Relaxed structures: Imma Zn2SnO4(101) [spinel (111)] on P63/mmc MoTe2(0001)

2 cells of Zn2SnO4(101) on 6 of MoTe2(0001), with [1-1-1] along [1-100]; the film is strained by +1.1% and −1.5% in the plane and +0.3% along its normal. The learned potential PET-MAD placed the film on the substrate, for up to three pairs of terminations. DFT then relaxed up to 6 Å on each side of the interface, with the rest of the substrate held and the rest of the film rigid, and the same atoms of each slab alone.

The interface (24 Mo, 80 O, 20 Sn, 48 Te and 40 Zn atoms), relaxed in r2SCAN+rVV10:
212
Lattice="0 6.1415 0 -10.6375 0 0 0 0 64.8" pbc="T T F"
Te -8.87 1.024 6.774
Te -5.324 1.024 6.774
Te -1.778 1.024 6.774
Te -7.097 4.094 6.774
Te -3.551 4.094 6.774
Te -0.005 4.094 6.774
Mo -7.099 2.048 8.564
Mo -3.553 2.048 8.564
Mo -0.007 2.048 8.564
Mo -8.871 5.119 8.564
Mo -5.326 5.119 8.564
Mo -1.78 5.119 8.564
Te -8.87 1.024 10.358
Te -5.325 1.024 10.358
Te -1.779 1.024 10.358
Te -7.098 4.094 10.358
Te -3.552 4.094 10.358
Te -0.006 4.094 10.358
Te -7.092 2.047 13.836
Te -3.546 2.047 13.836
Te 0 2.047 13.836
Te -8.865 5.118 13.836
Te -5.319 5.118 13.836
Te -1.773 5.118 13.836
Mo -8.865 1.024 15.631
Mo -5.319 1.024 15.631
Mo -1.773 1.024 15.631
Mo -7.092 4.094 15.631
Mo -3.546 4.094 15.631
Mo 0 4.094 15.631
Te -7.092 2.047 17.426
Te -3.546 2.047 17.426
Te 0 2.047 17.426
Te -8.865 5.118 17.426
Te -5.319 5.118 17.426
Te -1.773 5.118 17.426
Te -8.865 1.024 20.955
Te -5.319 1.024 20.955
Te -1.773 1.024 20.955
Te -7.092 4.094 20.955
Te -3.546 4.094 20.955
Te 0 4.094 20.955
Mo -7.092 2.047 22.751
Mo -3.546 2.047 22.751
Mo 0 2.047 22.751
Mo -8.865 5.118 22.751
Mo -5.319 5.118 22.751
Mo -1.773 5.118 22.751
Te -8.865 1.024 24.546
Te -5.319 1.024 24.546
Te -1.773 1.024 24.546
Te -7.092 4.094 24.546
Te -3.546 4.094 24.546
Te 0 4.094 24.546
Te -3.503 2.05 28.044
Te -0.032 2.048 28.026
Te -8.9 5.109 28.011
Te -5.277 5.109 27.987
Te -7.09 2.046 28.082
Te -1.767 5.113 28.099
Mo -8.969 0.983 29.816
Mo -5.224 0.957 29.81
Mo -7.072 4.216 29.797
Mo -1.752 1.038 29.874
Mo -10.618 4.053 29.862
Mo -3.574 4.086 29.858
Te -7.087 2.058 31.382
Te -8.867 5.119 31.639
Te -3.537 2.038 31.651
Te -0.004 2.035 31.703
Te -5.308 5.125 31.68
Te -1.769 5.101 31.679
Zn -7.053 2.105 33.85
Zn -8.902 5.037 34.744
Zn -3.585 1.925 34.764
O -2.688 0.311 34.873
O -7.919 0.578 34.892
O -5.497 1.928 34.948
O -2.667 3.563 34.877
O -0.106 5.025 34.902
O -10.59 2.025 34.987
O -7.952 3.386 34.958
O -5.384 5.062 35.053
Zn -0.937 0.447 35.885
Sn -0.921 3.523 35.984
Sn -3.567 5.034 35.994
Sn -6.22 0.396 36.161
Sn -8.939 1.97 36.158
Zn -6.209 3.522 36.219
O -9.825 0.524 37.249
O -7.158 1.909 37.243
O -1.678 2.001 37.184
O -1.844 4.975 37.175
O -4.485 0.361 37.268
O -9.844 3.441 37.269
O -4.466 3.619 37.25
O -7.049 5.066 37.294
Zn -3.501 2.018 37.88
Zn -8.921 5.076 37.909
Zn -0.127 1.884 38.523
Zn -5.336 4.983 38.559
Zn -1.9 4.854 39.178
Zn -7.226 1.791 39.278
O -6.257 0.182 39.865
O -0.936 0.382 39.855
O -9.095 1.817 39.863
O -3.608 1.901 39.865
O -0.938 3.252 39.865
O -6.254 3.452 39.855
O -3.777 4.888 39.863
O -8.926 4.972 39.865
Sn -9.846 0.306 41.019
Zn -4.528 0.306 41.019
Sn -1.868 1.842 41.021
Zn -9.847 3.377 41.019
Sn -4.527 3.377 41.019
Sn -7.187 4.912 41.021
O -8.121 0.229 42.188
O -2.8 0.431 42.175
O -0.13 1.779 42.174
O -5.282 1.865 42.174
O -2.802 3.299 42.188
O -8.119 3.501 42.175
O -5.449 4.849 42.174
O -10.6 4.936 42.174
Zn -7.146 1.899 42.793
Zn -1.828 4.97 42.793
Zn -3.671 1.794 43.489
Zn -8.99 4.865 43.489
Zn -0.19 1.691 44.184
Zn -5.509 4.762 44.184
O -9.857 0.088 44.802
O -4.535 0.288 44.791
O -2.058 1.724 44.8
O -7.207 1.808 44.802
O -4.538 3.159 44.802
O -9.854 3.359 44.791
O -7.376 4.795 44.8
O -1.889 4.879 44.802
Zn -8.127 0.213 45.956
Sn -2.808 0.213 45.956
Sn -5.468 1.748 45.957
Sn -8.127 3.284 45.956
Zn -2.809 3.284 45.956
Sn -0.149 4.819 45.957
O -1.083 0.136 47.124
O -6.4 0.337 47.111
O -3.729 1.686 47.111
O -8.881 1.772 47.111
O -6.402 3.206 47.124
O -1.081 3.408 47.111
O -9.048 4.756 47.111
O -3.562 4.843 47.111
Zn -0.109 1.806 47.73
Zn -5.427 4.876 47.73
Zn -7.271 1.701 48.425
Zn -1.952 4.772 48.425
Zn -3.79 1.598 49.12
Zn -9.108 4.669 49.12
O -8.135 0.195 49.728
O -5.657 1.631 49.736
O -0.17 1.715 49.739
O -8.137 3.066 49.739
O -2.816 3.266 49.728
O -0.339 4.702 49.736
O -5.488 4.786 49.739
O -2.819 6.137 49.739
Sn -6.407 0.12 50.892
Zn -1.09 0.12 50.892
Sn -9.067 1.655 50.894
Zn -6.408 3.19 50.892
Sn -1.089 3.19 50.892
Sn -3.748 4.726 50.894
O -10 0.244 52.048
O -7.329 1.592 52.047
O -1.843 1.679 52.047
O -4.681 3.315 52.048
O -7.162 4.75 52.047
O -2.01 4.663 52.047
O -4.682 0.042 52.061
O -10.001 3.113 52.061
Zn -3.708 1.712 52.666
Zn -9.027 4.783 52.666
Zn -0.192 1.611 53.391
Zn -5.596 4.645 53.362
Zn -7.44 1.478 54.039
Zn -2.015 4.559 54.008
O -1.118 0.062 54.633
O -1.148 2.957 54.648
O -6.421 3.13 54.639
O -3.875 4.564 54.647
O -6.446 6.03 54.642
O -9.272 1.506 54.689
O -3.794 1.57 54.742
O -9.073 4.68 54.681
Zn -4.736 6.106 55.704
Sn -1.982 1.52 55.787
Sn -4.725 3.11 55.801
Sn -7.371 4.613 55.897
Sn -10.004 6.111 55.894
Zn -9.982 3.037 56.014
O -0.326 1.463 56.906
O -5.554 4.612 56.855
O -0.185 4.593 56.928
O -8.244 3.185 56.978
O -8.267 6.079 56.989
O -2.949 0.082 57.059
O -5.482 1.605 57.081
O -3.013 2.919 57.104
Zn -1.988 4.575 57.148
Zn -7.407 1.573 57.162
Zn -3.885 1.38 58.018

The strained slab of Imma Zn2SnO4(101) [spinel (111)] alone (80 O, 20 Sn and 40 Zn atoms), relaxed in r2SCAN+rVV10:
140
Lattice="0 6.1415 0 -10.6375 0 0 0 0 38.4" pbc="T T F"
Zn -6.18 3.446 7.385
O -5.382 1.815 7.738
Zn -3.481 1.83 7.726
Zn -8.98 5.027 7.811
O -2.637 0.23 7.9
O -7.964 0.489 7.893
O -2.684 3.495 7.927
O -5.323 5.042 7.894
O -0.001 2.007 7.962
O -7.961 3.437 7.953
O -0.155 5.001 7.953
Sn -6.241 0.404 8.931
Zn -0.92 0.428 8.896
Sn -8.927 1.937 8.985
Sn -0.919 3.489 8.996
Sn -3.549 4.988 8.974
Zn -6.352 3.455 10.01
O -4.523 0.382 10.139
O -9.812 0.553 10.222
O -7.183 1.801 10.231
O -1.666 1.976 10.215
O -9.782 3.405 10.233
O -1.873 4.922 10.21
O -4.471 3.643 10.289
O -7.022 5.187 10.306
Zn -3.474 2.014 10.859
Zn -8.957 5.098 10.874
Zn -0.069 1.898 11.488
Zn -5.221 5.243 11.546
Zn -1.877 4.851 12.182
Zn -7.25 1.761 12.309
O -0.935 0.38 12.847
O -6.253 3.45 12.847
O -6.256 0.18 12.857
O -9.095 1.816 12.855
O -3.607 1.899 12.857
O -0.937 3.251 12.857
O -3.776 4.886 12.855
O -8.925 4.97 12.857
Sn -9.845 0.304 14.011
Zn -4.527 0.304 14.011
Sn -1.867 1.84 14.013
Zn -9.846 3.375 14.011
Sn -4.526 3.375 14.011
Sn -7.186 4.91 14.013
O -8.12 0.227 15.18
O -2.8 0.429 15.167
O -0.129 1.777 15.166
O -5.281 1.863 15.166
O -2.801 3.298 15.18
O -8.118 3.5 15.167
O -5.448 4.848 15.166
O -10.599 4.934 15.166
Zn -7.146 1.897 15.785
Zn -1.827 4.968 15.785
Zn -3.67 1.793 16.481
Zn -8.989 4.863 16.481
Zn -0.189 1.689 17.176
Zn -5.508 4.76 17.176
O -9.856 0.087 17.794
O -4.534 0.286 17.783
O -2.057 1.722 17.792
O -7.206 1.806 17.794
O -4.537 3.158 17.794
O -9.853 3.357 17.783
O -7.375 4.793 17.792
O -1.888 4.877 17.794
Zn -8.127 0.211 18.948
Sn -2.807 0.211 18.948
Sn -5.467 1.747 18.949
Sn -8.126 3.282 18.948
Zn -2.808 3.282 18.948
Sn -0.148 4.817 18.949
O -1.082 0.134 20.116
O -6.399 0.336 20.103
O -3.728 1.684 20.103
O -8.88 1.77 20.103
O -6.401 3.205 20.116
O -1.08 3.406 20.103
O -9.047 4.755 20.103
O -3.562 4.841 20.103
Zn -0.108 1.804 20.722
Zn -5.426 4.875 20.722
Zn -7.27 1.699 21.417
Zn -1.951 4.77 21.417
Zn -3.789 1.596 22.112
Zn -9.107 4.667 22.112
O -8.134 0.193 22.72
O -5.656 1.629 22.728
O -0.169 1.713 22.731
O -8.137 3.064 22.731
O -2.815 3.264 22.72
O -0.338 4.7 22.728
O -5.487 4.784 22.731
O -2.818 6.135 22.731
Sn -6.407 0.118 23.884
Zn -1.089 0.118 23.884
Sn -9.066 1.653 23.886
Zn -6.407 3.189 23.884
Sn -1.088 3.188 23.884
Sn -3.748 4.724 23.886
O -9.999 0.242 25.04
O -7.328 1.591 25.04
O -1.842 1.677 25.039
O -4.68 3.313 25.04
O -7.161 4.748 25.039
O -2.009 4.661 25.04
O -4.681 0.041 25.053
O -10 3.111 25.053
Zn -3.707 1.71 25.659
Zn -9.026 4.781 25.659
Zn -0.191 1.609 26.383
Zn -5.595 4.643 26.354
Zn -7.439 1.476 27.031
Zn -2.014 4.557 27
O -1.117 0.06 27.625
O -1.147 2.955 27.64
O -6.42 3.128 27.631
O -3.874 4.562 27.639
O -6.445 6.028 27.634
O -9.271 1.504 27.681
O -3.793 1.568 27.734
O -9.072 4.678 27.673
Zn -4.735 6.104 28.696
Sn -1.981 1.518 28.78
Sn -4.724 3.109 28.793
Sn -7.37 4.611 28.889
Sn -10.003 6.109 28.886
Zn -9.981 3.035 29.005
O -5.553 4.61 29.847
O -0.325 1.461 29.898
O -0.184 4.591 29.92
O -8.243 3.183 29.97
O -8.266 6.077 29.981
O -2.948 0.08 30.051
O -5.481 1.603 30.073
O -3.012 2.917 30.096
Zn -1.988 4.573 30.14
Zn -7.406 1.571 30.154
Zn -3.884 1.378 31.01
